Relaxed surfaces of V3B4 (Immm)

Miller indices refer to the conventional cell with roughly a = 3.0 Å, b = 3.0 Å, c = 13.2 Å. A slab's termination, or an adsorbate's site, needn't be the most stable one. Unless it was free, the lattice is the bulk crystal's, which may come from another functional.

A (112) slab with O added as an adsorbate (32 B, 1 O and 24 V atoms), relaxed in r2SCAN with the first 28 atoms held:
57
Lattice="4.1982 6.9094 0 -4.2778 6.9094 0 0 0 21.5239" pbc="T T F"
B -3.196 8.364 6.084
B 1.042 8.364 6.084
V -1.079 2.024 6.325
B 0.025 5.437 6.265
V -1.119 8.933 6.325
B -0.015 12.346 6.265
B 0.006 0.179 6.516
B -0.033 7.089 6.516
V -2.15 6.319 6.596
V 2.088 6.319 6.596
B -1.089 4.259 6.746
B -1.129 11.169 6.746
V 1.038 3.583 6.773
V 0.998 10.492 6.773
B -1.031 7.632 8.048
B 3.207 7.632 8.048
B -2.085 4.795 8.195
B 2.153 4.795 8.195
V -3.169 8.285 8.271
V 1.069 8.285 8.271
V 0.03 5.615 8.517
V -0.01 12.524 8.517
V -1.002 2.935 8.727
V -1.042 9.845 8.727
B -2.083 6.427 8.773
B 2.155 6.427 8.773
B 1.113 3.591 8.945
B 1.074 10.5 8.945
B -3.112 6.985 10.078
B 1.125 6.982 10.08
B 0.041 11.055 10.244
B 0.085 4.145 10.259
V -0.997 7.631 10.296
V 3.24 7.635 10.294
V -2.027 4.953 10.505
V 2.203 4.957 10.506
V 1.129 9.191 10.742
V 1.164 2.294 10.782
B 0.082 5.783 10.812
B 0.039 12.688 10.815
B -0.964 2.937 10.988
B -1.007 9.849 10.97
V -3.032 6.963 12.244
B -0.906 6.293 12.271
B 3.315 6.325 12.264
V 1.192 6.972 12.26
B -2.021 3.489 12.412
B -1.95 10.4 12.429
V 0.122 11.177 12.413
V 0.148 4.245 12.471
V -0.874 1.664 12.73
V -0.902 8.541 12.691
B -2.031 5.121 12.758
B 2.215 5.127 12.766
B 1.159 9.1 12.921
B 1.286 2.206 13.115
O 0.246 2.765 13.888

A (112) slab with O added as an adsorbate (32 B, 1 O and 24 V atoms), relaxed in r2SCAN with the first 28 atoms held:
57
Lattice="4.1982 6.9094 0 -4.2778 6.9094 0 0 0 21.5239" pbc="T T F"
B -3.196 8.364 6.084
B 1.042 8.364 6.084
V -1.079 2.024 6.325
B 0.025 5.437 6.265
V -1.119 8.933 6.325
B -0.015 12.346 6.265
B 0.006 0.179 6.516
B -0.033 7.089 6.516
V -2.15 6.319 6.596
V 2.088 6.319 6.596
B -1.089 4.259 6.746
B -1.129 11.169 6.746
V 1.038 3.583 6.773
V 0.998 10.492 6.773
B -1.031 7.632 8.048
B 3.207 7.632 8.048
B -2.085 4.795 8.195
B 2.153 4.795 8.195
V -3.169 8.285 8.271
V 1.069 8.285 8.271
V 0.03 5.615 8.517
V -0.01 12.524 8.517
V -1.002 2.935 8.727
V -1.042 9.845 8.727
B -2.083 6.427 8.773
B 2.155 6.427 8.773
B 1.113 3.591 8.945
B 1.074 10.5 8.945
B -3.109 6.984 10.087
B 1.122 6.984 10.072
B 0.082 4.143 10.246
V -0.997 7.639 10.3
V 3.24 7.636 10.288
B 0.044 11.049 10.251
V -2.03 4.949 10.499
V 2.211 4.956 10.512
V 1.137 9.196 10.747
V 1.162 2.286 10.764
B 0.084 5.779 10.822
B 0.048 12.686 10.814
B -0.966 2.937 10.982
B -1.005 9.844 10.984
B 3.298 6.295 12.192
V 1.197 7 12.238
B -0.924 6.322 12.277
V -3.06 6.979 12.268
V 0.146 4.303 12.409
V 0.12 11.167 12.427
B -1.962 3.485 12.479
B -1.98 10.417 12.546
V -0.878 8.552 12.693
V -0.869 1.645 12.761
B -2.029 5.136 12.754
B 2.207 5.158 12.766
B 1.157 9.122 12.941
B 1.203 2.3 12.984
O 0.744 1.287 13.842

A (112) slab (32 B and 24 V atoms), relaxed in HSE06+D4 with the first 28 atoms held:
56
Lattice="4.1982 6.9094 0 -4.2778 6.9094 0 0 0 21.5239" pbc="T T F"
B -3.196 8.364 6.084
B 1.042 8.364 6.084
V -1.079 2.024 6.325
B 0.025 5.437 6.265
V -1.119 8.933 6.325
B -0.015 12.346 6.265
B 0.006 0.179 6.516
B -0.033 7.089 6.516
V -2.15 6.319 6.596
V 2.088 6.319 6.596
B -1.089 4.259 6.746
B -1.129 11.169 6.746
V 1.038 3.583 6.773
V 0.998 10.492 6.773
B -1.031 7.632 8.048
B 3.207 7.632 8.048
B -2.085 4.795 8.195
B 2.153 4.795 8.195
V -3.169 8.285 8.271
V 1.069 8.285 8.271
V 0.03 5.615 8.517
V -0.01 12.524 8.517
V -1.002 2.935 8.727
V -1.042 9.845 8.727
B -2.083 6.427 8.773
B 2.155 6.427 8.773
B 1.113 3.591 8.945
B 1.074 10.5 8.945
B -3.123 6.987 10.054
B 1.115 6.987 10.054
B 0.072 4.148 10.216
B 0.032 11.057 10.216
V -1.012 7.646 10.273
V 3.226 7.646 10.273
V -2.047 4.952 10.472
V 2.191 4.952 10.472
V 1.152 2.284 10.715
V 1.113 9.194 10.715
B 0.075 5.774 10.804
B 0.035 12.683 10.804
B -0.988 2.938 10.928
B -1.028 9.847 10.928
B -0.935 6.316 12.233
B 3.303 6.316 12.233
V -3.056 6.99 12.211
V 1.182 6.99 12.211
B -1.989 3.476 12.444
V 0.117 4.24 12.374
B -2.029 10.385 12.444
V 0.077 11.149 12.374
V -0.911 1.626 12.628
V -0.951 8.536 12.628
B -2.052 5.127 12.683
B 2.186 5.127 12.683
B 1.165 2.199 12.856
B 1.125 9.108 12.856

A (112) slab with O added as an adsorbate (32 B, 1 O and 24 V atoms), relaxed in HSE06+D4 with the first 28 atoms held:
57
Lattice="4.1982 6.9094 0 -4.2778 6.9094 0 0 0 21.5239" pbc="T T F"
B -3.196 8.364 6.084
B 1.042 8.364 6.084
V -1.079 2.024 6.325
B 0.025 5.437 6.265
V -1.119 8.933 6.325
B -0.015 12.346 6.265
B 0.006 0.179 6.516
B -0.033 7.089 6.516
V -2.15 6.319 6.596
V 2.088 6.319 6.596
B -1.089 4.259 6.746
B -1.129 11.169 6.746
V 1.038 3.583 6.773
V 0.998 10.492 6.773
B -1.031 7.632 8.048
B 3.207 7.632 8.048
B -2.085 4.795 8.195
B 2.153 4.795 8.195
V -3.169 8.285 8.271
V 1.069 8.285 8.271
V 0.03 5.615 8.517
V -0.01 12.524 8.517
V -1.002 2.935 8.727
V -1.042 9.845 8.727
B -2.083 6.427 8.773
B 2.155 6.427 8.773
B 1.113 3.591 8.945
B 1.074 10.5 8.945
B -3.12 6.992 10.052
B 1.117 6.989 10.056
B 0.075 4.147 10.226
B 0.03 11.057 10.209
V -1.01 7.639 10.275
V 3.228 7.641 10.269
V -2.043 4.949 10.471
V 2.184 4.953 10.47
V 1.146 2.292 10.741
V 1.111 9.186 10.704
B 0.071 5.784 10.773
B 0.029 12.683 10.786
B -0.979 2.931 10.941
B -1.024 9.846 10.92
B -0.926 6.293 12.214
B 3.292 6.325 12.211
V -3.051 6.96 12.202
V 1.173 6.97 12.222
B -2.046 3.483 12.35
V 0.117 4.233 12.411
B -1.969 10.391 12.366
V 0.092 11.159 12.357
V -0.932 8.528 12.619
V -0.897 1.651 12.662
B -2.057 5.112 12.682
B 2.183 5.118 12.69
B 1.128 9.091 12.84
B 1.251 2.193 13.022
O 0.215 2.765 13.797
